Relaxed point defects in Sn2Ge9Si2 (P2221)

Each is one defect in a periodic cell, named by the atoms that it adds and removes. Nearby atoms may have rearranged, and its site needn't be the most stable one. Unless it was free, the lattice is the bulk crystal's, which may come from another functional.

One interstitial Sn atom (Ge72Si16Sn17, charge -1, atomic moments summing to 0.6 μB), loosely relaxed in r2SCAN:
105
Lattice="11.395 0 0 5.6975 0 -11.3324 0 19.731 0" pbc="T T T"
Ge 12.9 4.31 -11.308
Ge 7.153 4.37 -11.317
Sn 10.379 18.384 -11.008
Ge 11.402 2.898 -9.953
Si 8.567 5.77 -9.968
Ge 14.259 11.304 -9.951
Ge 14.326 16.961 -9.964
Si 14.285 5.67 -9.893
Ge 5.703 8.469 -9.944
Ge 11.431 8.477 -9.929
Ge 8.561 11.294 -9.936
Si 5.708 14.109 -9.938
Si 11.413 14.127 -9.938
Ge 8.545 16.894 -9.921
Ge 6.122 2.952 -9.56
Sn 15.807 19.525 -9.109
Sn 12.367 18.375 -8.951
Ge 9.886 4.296 -8.591
Sn 7.112 18.63 -8.597
Ge 4.311 4.279 -8.486
Ge 7.104 7.045 -8.511
Ge 12.808 7.008 -8.506
Ge 9.976 9.871 -8.518
Ge 15.651 9.87 -8.528
Ge 7.107 12.7 -8.532
Ge 12.82 12.719 -8.542
Ge 9.929 15.423 -8.487
Ge 4.291 15.47 -8.504
Sn 12.492 1.348 -8.158
Ge 8.003 2.887 -7.629
Ge 5.83 16.838 -7.175
Si 11.353 5.623 -7.115
Si 5.65 5.715 -7.067
Ge 8.55 8.453 -7.104
Ge 14.22 8.466 -7.104
Ge 5.7 11.27 -7.109
Ge 11.405 11.288 -7.114
Si 8.542 14.018 -7.102
Si 14.284 14.041 -7.141
Ge 11.399 16.814 -7.098
Ge 14.317 2.837 -6.997
Sn 7.453 0.538 -6.253
Sn 10.306 1.333 -6.286
Ge 7.089 4.3 -5.753
Ge 12.818 4.316 -5.687
Ge 9.969 7.02 -5.695
Ge 4.248 7.084 -5.673
Ge 7.134 9.871 -5.689
Ge 12.822 9.888 -5.686
Ge 4.312 12.723 -5.692
Ge 9.995 12.704 -5.693
Ge 7.177 15.422 -5.697
Ge 12.899 15.413 -5.744
Sn 4.718 18.433 -5.39
Sn 10.476 18.407 -5.262
Sn 3.709 1.339 -4.982
Ge 11.278 2.894 -4.366
Si 2.835 5.71 -4.275
Si 8.519 5.652 -4.309
Ge 5.7 8.475 -4.258
Ge 11.393 8.458 -4.276
Ge 2.861 11.312 -4.281
Ge 8.556 11.29 -4.273
Si 5.715 14.103 -4.256
Si 11.419 14.093 -4.304
Ge 2.93 16.843 -4.315
Ge 8.606 16.86 -4.282
Ge 5.732 2.874 -4.235
Sn 6.76 18.434 -3.31
Sn 12.461 18.293 -3.214
Ge 9.9 4.282 -2.869
Ge 4.304 4.377 -2.884
Ge 7.12 7.019 -2.865
Ge 4.273 9.896 -2.859
Ge 9.968 9.865 -2.854
Ge 7.12 12.707 -2.859
Ge 12.815 12.72 -2.868
Sn 12.689 1.341 -2.765
Ge 12.809 7.039 -2.845
Ge 4.245 15.415 -2.811
Ge 9.994 15.408 -2.844
Sn 6.874 1.375 -2.392
Ge 2.876 2.963 -1.456
Si 11.384 5.636 -1.463
Si 8.581 14.031 -1.453
Ge 5.741 16.844 -1.481
Si 5.736 5.666 -1.41
Ge 8.555 8.435 -1.441
Ge 2.862 8.463 -1.449
Ge 5.703 11.293 -1.432
Ge 11.41 11.28 -1.45
Si 2.835 14.054 -1.42
Ge 11.31 16.868 -1.356
Ge 8.748 2.834 -1.233
Sn 9.382 18.534 -0.693
Sn 4.706 1.356 -0.478
Sn 10.804 1.356 -0.272
Ge 7.192 15.439 -0.068
Ge 9.988 7.014 -0.017
Ge 4.324 7.081 -0.032
Ge 1.445 9.877 -0.027
Ge 7.148 9.879 -0.028
Ge 4.292 12.731 -0.006
Ge 10.009 12.713 -0.023
Ge 1.437 15.471 -0.026

One interstitial Ge atom (Ge73Si16Sn16, charge +2), loosely relaxed in r2SCAN:
105
Lattice="11.395 0 0 5.6975 0 -11.3324 0 19.731 0" pbc="T T T"
Ge 7.18 4.31 -11.311
Ge 12.878 4.323 -11.288
Ge 10.006 12.691 -11.331
Sn 16.112 18.349 -10.979
Sn 10.409 18.401 -10.945
Ge 8.597 16.825 -9.959
Ge 14.264 16.818 -9.953
Ge 5.713 2.875 -9.88
Ge 11.403 2.914 -9.932
Si 8.544 5.729 -9.919
Si 14.259 5.727 -9.917
Ge 5.71 8.47 -9.923
Ge 11.406 8.458 -9.922
Ge 8.561 11.28 -9.929
Ge 14.255 11.284 -9.93
Si 5.717 14.101 -9.936
Si 11.412 14.103 -9.936
Sn 6.757 18.382 -8.935
Sn 12.445 18.382 -8.922
Ge 15.287 0.616 -8.848
Ge 9.952 4.342 -8.559
Ge 15.64 4.33 -8.525
Ge 7.11 7.042 -8.493
Ge 12.817 7.036 -8.493
Ge 9.972 9.866 -8.509
Ge 15.668 9.872 -8.509
Ge 7.122 12.699 -8.53
Ge 12.814 12.7 -8.528
Ge 9.955 15.411 -8.461
Ge 15.651 15.408 -8.475
Sn 6.847 1.323 -8.088
Sn 12.386 1.371 -8.089
Ge 8.603 2.942 -7.056
Si 5.714 5.644 -7.081
Si 11.413 5.637 -7.089
Ge 8.564 8.444 -7.094
Ge 14.259 8.448 -7.094
Ge 5.717 11.271 -7.095
Ge 11.415 11.267 -7.096
Si 8.572 13.994 -7.097
Si 14.267 13.998 -7.101
Ge 5.726 16.826 -7.111
Ge 11.421 16.83 -7.089
Ge 14.271 2.895 -7.045
Sn 4.747 1.308 -6.064
Sn 10.36 1.33 -6.035
Ge 4.298 7.039 -5.68
Ge 10.002 7.037 -5.679
Ge 7.146 9.861 -5.679
Ge 12.845 9.863 -5.677
Ge 4.311 12.7 -5.667
Ge 10.009 12.691 -5.667
Ge 7.188 15.407 -5.736
Ge 12.882 15.403 -5.73
Ge 7.172 4.343 -5.624
Ge 12.837 4.33 -5.592
Sn 4.709 18.348 -5.266
Sn 10.389 18.373 -5.271
Si 2.855 5.736 -4.252
Ge 5.706 8.466 -4.256
Ge 11.403 8.467 -4.254
Ge 2.864 11.285 -4.267
Ge 8.559 11.28 -4.265
Si 5.713 14.109 -4.267
Si 11.413 14.096 -4.266
Ge 2.864 16.826 -4.264
Ge 8.56 16.832 -4.264
Ge 5.728 2.93 -4.236
Ge 11.384 2.888 -4.229
Si 8.557 5.742 -4.248
Sn 6.741 18.385 -3.259
Sn 12.432 18.392 -3.284
Ge 4.231 4.332 -2.881
Ge 9.918 4.323 -2.874
Ge 7.111 12.693 -2.868
Ge 12.81 12.69 -2.863
Ge 7.106 7.039 -2.826
Ge 12.799 7.033 -2.825
Ge 4.266 9.867 -2.843
Ge 9.963 9.865 -2.839
Ge 4.243 15.407 -2.797
Ge 9.937 15.398 -2.807
Sn 12.468 1.335 -2.453
Sn 6.723 1.33 -2.432
Ge 11.45 16.799 -1.48
Ge 2.869 2.878 -1.417
Ge 8.54 2.893 -1.424
Si 5.712 5.626 -1.415
Si 11.394 5.621 -1.419
Ge 2.86 8.44 -1.427
Ge 8.558 8.439 -1.418
Ge 5.711 11.265 -1.434
Ge 11.408 11.264 -1.43
Si 2.872 13.983 -1.439
Si 8.562 13.985 -1.436
Ge 5.711 16.833 -1.439
Sn 4.694 1.348 -0.407
Sn 10.386 1.345 -0.447
Ge 1.493 15.401 -0.068
Ge 7.169 15.398 -0.082
Ge 4.296 7.027 -0.021
Ge 10.004 7.033 -0.009
Ge 1.45 9.865 -0.014
Ge 7.143 9.863 -0.012
Ge 10.006 12.694 -0.003

One interstitial Ge atom (Ge73Si16Sn16, charge -2), loosely relaxed in r2SCAN:
105
Lattice="11.395 0 0 5.6975 0 -11.3324 0 19.731 0" pbc="T T T"
Ge 7.057 4.294 -11.282
Ge 12.791 4.271 -11.315
Ge 7.095 9.822 -11.33
Ge 9.973 12.676 -11.32
Ge 15.706 12.707 -11.323
Sn 16.135 18.356 -10.876
Sn 12.421 19.012 -10.856
Ge 9.2 16.86 -10.573
Ge 11.236 2.878 -10.016
Ge 5.592 2.856 -9.93
Si 8.485 5.679 -9.918
Si 14.158 5.692 -9.933
Ge 5.657 8.398 -9.926
Ge 11.346 8.448 -9.928
Ge 8.519 11.262 -9.924
Ge 14.256 11.261 -9.928
Si 11.449 14.002 -9.892
Si 5.75 14.14 -9.947
Ge 14.219 16.854 -9.886
Ge 9.718 19.148 -9.652
Sn 6.957 18.382 -9.031
Ge 15.538 4.286 -8.557
Ge 10.038 15.49 -8.624
Ge 9.84 4.261 -8.524
Ge 7.048 6.972 -8.477
Ge 12.729 7.005 -8.501
Ge 9.921 9.846 -8.497
Ge 15.648 9.835 -8.515
Ge 12.838 12.64 -8.482
Ge 7.129 12.735 -8.525
Ge 4.284 15.399 -8.45
Sn 12.354 1.227 -8.278
Sn 6.508 1.278 -8.073
Sn 13.559 18.358 -7.751
Ge 14.099 2.852 -7.156
Si 8.61 14.108 -7.167
Ge 5.798 16.875 -7.163
Ge 8.42 2.78 -7.125
Si 5.635 5.55 -7.075
Si 11.313 5.596 -7.089
Ge 8.491 8.418 -7.09
Ge 14.205 8.413 -7.104
Ge 11.381 11.239 -7.078
Ge 5.69 11.28 -7.112
Si 14.249 14.004 -7.067
Ge 11.472 16.85 -7.109
Sn 10.319 1.248 -6.2
Sn 4.529 1.375 -6.021
Ge 12.773 4.275 -5.651
Ge 4.232 6.986 -5.689
Ge 9.918 7 -5.678
Ge 12.8 9.825 -5.66
Ge 7.092 9.857 -5.679
Ge 4.287 12.686 -5.653
Ge 9.97 12.723 -5.703
Ge 7.183 15.433 -5.727
Ge 12.808 15.354 -5.666
Ge 7.097 4.225 -5.604
Sn 4.551 18.36 -5.371
Sn 10.318 18.327 -5.26
Ge 11.274 2.836 -4.341
Si 2.768 5.683 -4.272
Si 8.467 5.683 -4.263
Ge 5.642 8.438 -4.274
Ge 11.343 8.423 -4.254
Ge 2.821 11.267 -4.258
Ge 8.519 11.296 -4.286
Si 5.716 14.097 -4.28
Ge 5.607 2.837 -4.177
Si 11.356 14.06 -4.229
Ge 2.833 16.775 -4.224
Ge 8.445 16.868 -4.149
Sn 12.393 18.388 -3.286
Sn 6.446 18.27 -3.118
Ge 9.831 4.247 -2.912
Ge 4.154 4.31 -2.876
Ge 9.912 9.853 -2.857
Ge 7.04 7.009 -2.84
Ge 12.729 6.982 -2.825
Ge 4.217 9.836 -2.84
Ge 12.761 12.65 -2.839
Ge 7.09 12.694 -2.848
Ge 4.247 15.346 -2.786
Ge 9.901 15.405 -2.79
Sn 12.306 1.349 -2.481
Sn 6.532 1.224 -2.308
Ge 2.713 2.916 -1.455
Ge 11.376 16.845 -1.452
Ge 8.434 2.801 -1.447
Si 5.637 5.604 -1.428
Si 11.3 5.569 -1.434
Ge 2.798 8.4 -1.427
Ge 8.491 8.427 -1.442
Ge 11.359 11.225 -1.418
Ge 5.665 11.253 -1.435
Si 2.824 13.962 -1.437
Si 8.544 13.997 -1.407
Ge 5.381 16.752 -1.084
Sn 10.289 1.289 -0.43
Sn 4.297 1.229 -0.308
Ge 1.525 15.494 -0.092
Ge 4.238 6.998 -0.008
Ge 9.912 6.996 -0.032
Ge 7.103 9.859 -0.011
Ge 7.127 15.36 -0.018

One interstitial Ge atom (Ge73Si16Sn16, charge -4), relaxed in r2SCAN:
105
Lattice="11.395 0 0 5.6975 0 -11.3324 0 19.731 0" pbc="T T T"
Ge 7.047 4.185 -11.327
Ge 12.866 4.288 -11.303
Ge 9.966 12.74 -11.317
Ge 15.7 12.718 -11.33
Ge 7.117 15.511 -11.327
Sn 10.442 18.372 -10.949
Si 8.494 5.659 -9.986
Ge 14.384 16.901 -10.031
Ge 11.356 2.896 -9.938
Si 14.229 5.679 -9.899
Ge 5.675 8.446 -9.939
Ge 11.38 8.46 -9.929
Ge 8.541 11.289 -9.921
Ge 14.243 11.289 -9.942
Si 5.717 14.111 -9.909
Si 11.399 14.137 -9.924
Ge 8.538 16.941 -9.891
Ge 5.996 2.803 -9.456
Ge 4.852 0.489 -9.341
Sn 12.487 18.339 -8.941
Sn 7.042 18.741 -8.661
Ge 9.819 4.252 -8.548
Ge 15.658 4.302 -8.512
Ge 7.073 7.003 -8.522
Ge 12.765 7.016 -8.505
Ge 9.952 9.868 -8.5
Ge 15.633 9.86 -8.51
Ge 7.102 12.706 -8.511
Ge 12.811 12.716 -8.53
Ge 4.284 15.457 -8.476
Ge 9.929 15.458 -8.465
Sn 12.471 1.32 -8.184
Ge 7.859 2.901 -7.654
Ge 5.798 16.915 -7.215
Ge 14.25 2.871 -7.068
Si 11.325 5.609 -7.135
Si 5.585 5.728 -7.061
Ge 8.522 8.42 -7.113
Ge 14.181 8.468 -7.089
Ge 5.694 11.261 -7.095
Ge 11.384 11.295 -7.093
Si 8.54 14.039 -7.093
Si 14.299 14.007 -7.119
Ge 11.456 16.809 -7.082
Sn 7.625 0.592 -6.354
Sn 10.369 1.2 -6.241
Ge 7.049 4.333 -5.772
Ge 12.778 4.312 -5.691
Ge 9.947 6.999 -5.697
Ge 4.195 7.085 -5.65
Ge 7.118 9.847 -5.681
Ge 12.795 9.892 -5.659
Ge 4.318 12.716 -5.661
Ge 9.982 12.728 -5.666
Ge 12.92 15.384 -5.728
Ge 7.175 15.491 -5.727
Sn 3.938 1.349 -5.252
Sn 4.746 18.371 -5.296
Sn 10.654 18.37 -5.165
Ge 11.304 2.83 -4.38
Si 8.503 5.622 -4.318
Si 2.803 5.685 -4.258
Ge 11.367 8.435 -4.266
Ge 2.855 11.304 -4.253
Ge 8.545 11.279 -4.274
Si 5.731 14.127 -4.26
Si 11.415 14.116 -4.265
Ge 2.912 16.812 -4.265
Ge 8.659 16.896 -4.301
Ge 5.739 2.927 -4.201
Ge 5.682 8.455 -4.241
Sn 1.803 1.33 -3.323
Sn 6.82 18.458 -3.282
Sn 12.545 18.312 -3.072
Ge 9.864 4.214 -2.881
Ge 7.11 6.993 -2.855
Ge 7.125 12.711 -2.858
Ge 4.27 4.371 -2.842
Ge 12.769 7.001 -2.82
Ge 4.255 9.877 -2.827
Ge 9.953 9.865 -2.843
Ge 12.808 12.728 -2.844
Ge 4.262 15.41 -2.788
Ge 9.994 15.459 -2.79
Sn 6.835 1.394 -2.361
Ge 2.829 2.885 -1.501
Si 11.34 5.563 -1.462
Ge 5.773 16.852 -1.473
Si 5.712 5.653 -1.393
Ge 2.833 8.433 -1.432
Ge 8.538 8.425 -1.443
Ge 5.685 11.304 -1.426
Ge 11.4 11.28 -1.433
Si 8.578 14.029 -1.439
Si 2.817 14.076 -1.397
Ge 11.245 16.967 -1.251
Ge 8.75 2.779 -1.201
Sn 10.996 1.346 -0.697
Sn 9.326 18.747 -0.514
Sn 4.665 1.343 -0.449
Ge 4.262 7.029 -0.007
Ge 9.962 6.989 -0.024
Ge 1.423 9.864 -0.008
Ge 7.118 9.868 -0.023
Ge 7.191 15.433 -0.041

One interstitial Ge atom (Ge73Si16Sn16, charge +1, atomic moments summing to 0.5 μB), loosely relaxed in r2SCAN:
105
Lattice="11.395 0 0 5.6975 0 -11.3324 0 19.731 0" pbc="T T T"
Ge 7.194 4.322 -11.31
Ge 12.883 4.324 -11.3
Ge 10.015 12.692 -11.325
Ge 15.72 12.698 -11.329
Sn 16.159 18.346 -10.913
Sn 10.434 18.403 -10.94
Ge 11.371 2.934 -9.961
Ge 14.282 16.806 -9.953
Ge 5.725 2.903 -9.92
Si 8.55 5.744 -9.931
Si 14.263 5.73 -9.928
Ge 5.712 8.473 -9.929
Ge 11.418 8.462 -9.927
Ge 8.568 11.279 -9.928
Ge 14.27 11.288 -9.928
Si 5.729 14.112 -9.929
Si 11.427 14.099 -9.929
Ge 8.616 16.839 -9.938
Sn 6.798 18.375 -8.911
Sn 12.48 18.404 -8.92
Ge 14.957 0.542 -8.81
Ge 9.934 4.347 -8.561
Ge 15.639 4.319 -8.552
Ge 7.107 7.042 -8.502
Ge 12.819 7.031 -8.497
Ge 4.28 9.872 -8.509
Ge 9.978 9.862 -8.509
Ge 7.133 12.703 -8.528
Ge 12.826 12.698 -8.524
Ge 4.26 15.407 -8.458
Ge 9.981 15.416 -8.464
Sn 6.793 1.339 -8.121
Sn 12.25 1.412 -8.063
Ge 8.564 2.923 -7.087
Ge 14.232 2.869 -7.112
Si 5.704 5.638 -7.094
Si 11.414 5.626 -7.09
Ge 8.566 8.437 -7.095
Ge 14.263 8.446 -7.096
Ge 5.725 11.274 -7.094
Ge 11.419 11.266 -7.097
Si 8.586 14.003 -7.098
Si 14.276 13.994 -7.089
Ge 5.728 16.833 -7.1
Ge 11.447 16.842 -7.091
Sn 4.714 1.285 -6.117
Sn 10.285 1.338 -5.976
Ge 4.302 7.038 -5.687
Ge 10.004 7.028 -5.681
Ge 7.155 9.863 -5.681
Ge 12.851 9.864 -5.679
Ge 4.321 12.697 -5.657
Ge 10.019 12.697 -5.667
Ge 7.19 15.406 -5.734
Ge 12.898 15.41 -5.719
Ge 7.164 4.334 -5.64
Ge 12.851 4.309 -5.604
Sn 10.406 18.367 -5.258
Sn 4.729 18.359 -5.247
Ge 5.695 2.91 -4.285
Si 2.859 5.731 -4.262
Si 8.557 5.724 -4.255
Ge 5.713 8.465 -4.261
Ge 11.408 8.465 -4.26
Ge 2.872 11.283 -4.262
Ge 8.568 11.284 -4.267
Si 5.722 14.11 -4.259
Si 11.419 14.104 -4.262
Ge 2.879 16.837 -4.252
Ge 8.572 16.825 -4.265
Ge 11.404 2.882 -4.216
Sn 6.761 18.382 -3.253
Sn 12.445 18.399 -3.264
Ge 4.233 4.317 -2.896
Ge 9.932 4.319 -2.872
Ge 7.12 12.693 -2.864
Ge 12.822 12.699 -2.861
Ge 7.113 7.034 -2.834
Ge 12.807 7.033 -2.834
Ge 4.276 9.864 -2.841
Ge 9.972 9.867 -2.843
Ge 4.255 15.412 -2.787
Ge 9.946 15.4 -2.799
Sn 6.722 1.342 -2.467
Sn 12.413 1.33 -2.4
Ge 11.437 16.817 -1.46
Ge 2.858 2.878 -1.436
Ge 8.541 2.887 -1.432
Si 5.713 5.62 -1.43
Si 11.411 5.624 -1.424
Ge 2.868 8.437 -1.429
Ge 8.564 8.439 -1.428
Ge 5.719 11.265 -1.43
Ge 11.418 11.269 -1.433
Si 2.878 13.992 -1.427
Si 8.574 13.982 -1.433
Ge 5.732 16.834 -1.432
Sn 4.69 1.345 -0.438
Sn 10.337 1.342 -0.365
Ge 1.503 15.419 -0.059
Ge 7.182 15.392 -0.078
Ge 4.313 7.03 -0.023
Ge 10.011 7.034 -0.02
Ge 1.457 9.865 -0.017
Ge 7.159 9.867 -0.012

One interstitial Ge atom (Ge73Si16Sn16, charge -1, atomic moments summing to 0.5 μB), loosely relaxed in r2SCAN:
105
Lattice="11.395 0 0 5.6975 0 -11.3324 0 19.731 0" pbc="T T T"
Ge 7.056 4.306 -11.278
Ge 12.79 4.278 -11.302
Ge 7.101 9.823 -11.33
Ge 9.981 12.674 -11.33
Ge 15.712 12.705 -11.329
Sn 16.13 18.355 -10.935
Sn 12.352 18.943 -10.795
Ge 9.22 16.815 -10.6
Ge 11.241 2.884 -9.997
Si 5.766 14.134 -9.962
Ge 5.588 2.877 -9.927
Si 8.49 5.686 -9.915
Si 14.161 5.704 -9.929
Ge 5.664 8.397 -9.924
Ge 11.353 8.453 -9.926
Ge 8.525 11.265 -9.927
Ge 14.269 11.257 -9.931
Si 11.46 13.989 -9.891
Ge 14.239 16.859 -9.888
Ge 9.608 19.097 -9.63
Sn 6.91 18.475 -9.033
Ge 15.537 4.302 -8.553
Ge 10.049 15.477 -8.628
Ge 9.847 4.274 -8.517
Ge 7.054 6.975 -8.472
Ge 12.732 7.011 -8.497
Ge 15.654 9.83 -8.515
Ge 9.929 9.851 -8.499
Ge 12.853 12.633 -8.488
Ge 7.131 12.732 -8.527
Ge 4.311 15.4 -8.468
Sn 12.347 1.243 -8.246
Sn 6.492 1.337 -8.046
Sn 13.548 18.37 -7.756
Si 8.613 14.104 -7.171
Ge 5.838 16.87 -7.182
Ge 8.43 2.8 -7.11
Ge 14.104 2.867 -7.148
Si 5.64 5.554 -7.068
Si 11.319 5.605 -7.084
Ge 8.5 8.422 -7.089
Ge 14.212 8.412 -7.102
Ge 11.393 11.236 -7.08
Ge 5.693 11.276 -7.115
Si 14.263 14.009 -7.082
Ge 11.447 16.864 -7.106
Sn 10.311 1.256 -6.178
Sn 4.524 1.393 -6.003
Ge 4.238 6.987 -5.684
Ge 9.922 7.004 -5.674
Ge 12.804 9.818 -5.662
Ge 7.095 9.857 -5.68
Ge 4.286 12.68 -5.664
Ge 9.976 12.715 -5.713
Ge 12.801 15.349 -5.695
Ge 7.2 15.434 -5.725
Ge 7.102 4.232 -5.589
Ge 12.776 4.283 -5.642
Sn 4.538 18.362 -5.425
Sn 10.288 18.334 -5.251
Ge 11.276 2.844 -4.33
Si 2.776 5.685 -4.266
Si 8.472 5.69 -4.255
Ge 5.648 8.438 -4.272
Ge 11.347 8.424 -4.252
Ge 2.824 11.259 -4.265
Ge 8.523 11.296 -4.292
Si 5.72 14.083 -4.299
Ge 2.824 16.772 -4.261
Ge 5.619 2.835 -4.157
Si 11.356 14.055 -4.244
Ge 8.423 16.867 -4.118
Sn 12.396 18.391 -3.302
Sn 6.392 18.263 -3.1
Ge 9.825 4.246 -2.903
Ge 4.159 4.309 -2.865
Ge 9.914 9.852 -2.86
Ge 12.754 12.636 -2.856
Ge 7.094 12.692 -2.853
Ge 7.041 7.01 -2.834
Ge 12.732 6.983 -2.823
Ge 4.223 9.836 -2.842
Ge 4.222 15.318 -2.833
Ge 9.908 15.399 -2.797
Sn 12.314 1.35 -2.481
Sn 6.499 1.218 -2.26
Si 2.822 13.938 -1.458
Ge 11.398 16.829 -1.475
Ge 8.422 2.803 -1.434
Ge 2.709 2.923 -1.447
Si 5.638 5.608 -1.419
Si 11.3 5.573 -1.431
Ge 2.803 8.402 -1.428
Ge 8.494 8.429 -1.443
Ge 5.673 11.249 -1.437
Ge 11.361 11.219 -1.42
Si 8.551 13.995 -1.414
Ge 5.366 16.677 -1.106
Sn 10.297 1.31 -0.43
Sn 4.275 1.243 -0.268
Ge 1.54 15.476 -0.116
Ge 4.242 7.005 -0.004
Ge 9.917 7.001 -0.032
Ge 7.111 9.858 -0.011
Ge 7.14 15.349 -0.01

One interstitial Si atom (Ge72Si17Sn16, charge +2), relaxed in r2SCAN:
105
Lattice="11.395 0 0 5.6975 0 -11.3324 0 19.731 0" pbc="T T T"
Ge 7.172 4.292 -11.281
Ge 12.877 4.304 -11.264
Ge 15.71 7.012 -11.329
Ge 7.138 9.841 -11.324
Ge 12.842 9.832 -11.324
Ge 9.988 12.668 -11.314
Ge 15.685 12.675 -11.307
Ge 7.811 0.453 -11.051
Sn 10.331 18.332 -10.913
Sn 16.031 18.349 -10.916
Ge 5.695 2.869 -9.923
Ge 11.435 2.895 -9.864
Si 8.56 5.698 -9.907
Si 14.273 5.707 -9.904
Ge 5.707 8.444 -9.899
Ge 11.406 8.432 -9.902
Ge 8.546 11.257 -9.907
Ge 14.244 11.257 -9.904
Si 5.698 14.082 -9.903
Si 11.379 14.08 -9.911
Si 8.526 16.779 -9.889
Ge 14.202 16.806 -9.887
Sn 6.687 18.288 -8.898
Sn 12.386 18.372 -8.881
Ge 9.943 4.303 -8.528
Ge 15.638 4.297 -8.518
Ge 7.114 7.006 -8.483
Ge 12.822 7.004 -8.473
Ge 9.963 9.837 -8.493
Ge 15.659 9.84 -8.485
Ge 7.093 12.663 -8.503
Ge 12.785 12.67 -8.512
Ge 9.903 15.386 -8.452
Ge 15.606 15.373 -8.442
Sn 6.801 1.304 -8.131
Sn 12.437 1.318 -8.064
Ge 14.279 2.845 -7.075
Ge 8.598 2.857 -7.061
Si 5.724 5.597 -7.07
Si 11.422 5.594 -7.069
Ge 8.562 8.408 -7.077
Ge 14.26 8.412 -7.064
Ge 5.702 11.233 -7.069
Ge 11.4 11.235 -7.075
Si 8.54 13.958 -7.076
Si 14.232 13.955 -7.073
Ge 11.363 16.799 -7.072
Ge 5.665 16.762 -7.034
Sn 4.714 1.301 -6.091
Sn 10.415 1.303 -6.033
Ge 4.318 7.001 -5.66
Ge 10.016 7.005 -5.665
Ge 7.147 9.83 -5.659
Ge 12.842 9.836 -5.657
Ge 7.164 15.358 -5.694
Ge 12.851 15.377 -5.717
Ge 7.199 4.287 -5.626
Ge 12.903 4.284 -5.605
Ge 4.29 12.66 -5.644
Ge 9.997 12.667 -5.649
Sn 10.349 18.35 -5.245
Sn 4.676 18.364 -5.244
Ge 5.734 2.852 -4.272
Ge 2.847 16.8 -4.257
Ge 11.42 2.891 -4.225
Si 2.869 5.7 -4.229
Si 8.569 5.7 -4.246
Ge 5.712 8.437 -4.233
Ge 11.409 8.44 -4.235
Ge 2.85 11.257 -4.233
Ge 8.551 11.256 -4.244
Si 5.691 14.059 -4.238
Si 11.388 14.076 -4.239
Ge 8.538 16.794 -4.233
Sn 6.704 18.337 -3.242
Sn 12.393 18.311 -3.248
Ge 4.287 4.285 -2.89
Ge 9.955 4.308 -2.856
Ge 1.422 7.012 -2.811
Ge 7.12 7.002 -2.815
Ge 4.265 9.837 -2.819
Ge 9.962 9.838 -2.823
Ge 7.097 12.656 -2.838
Ge 12.792 12.671 -2.835
Ge 4.218 15.371 -2.79
Ge 9.921 15.372 -2.769
Sn 6.818 1.299 -2.506
Sn 12.382 1.25 -2.382
Ge 2.855 2.847 -1.41
Ge 8.547 2.896 -1.416
Si 5.718 5.6 -1.398
Si 11.418 5.613 -1.404
Ge 2.86 8.418 -1.401
Ge 8.562 8.412 -1.403
Ge 5.701 11.234 -1.402
Ge 11.394 11.244 -1.404
Si 2.843 13.972 -1.405
Si 8.534 13.964 -1.409
Ge 5.672 16.795 -1.423
Ge 11.379 16.794 -1.397
Sn 10.304 1.306 -0.374
Sn 4.837 1.355 -0.417
Ge 4.304 7.003 0
Ge 1.475 15.4 -0.026
Ge 7.145 15.384 -0.045
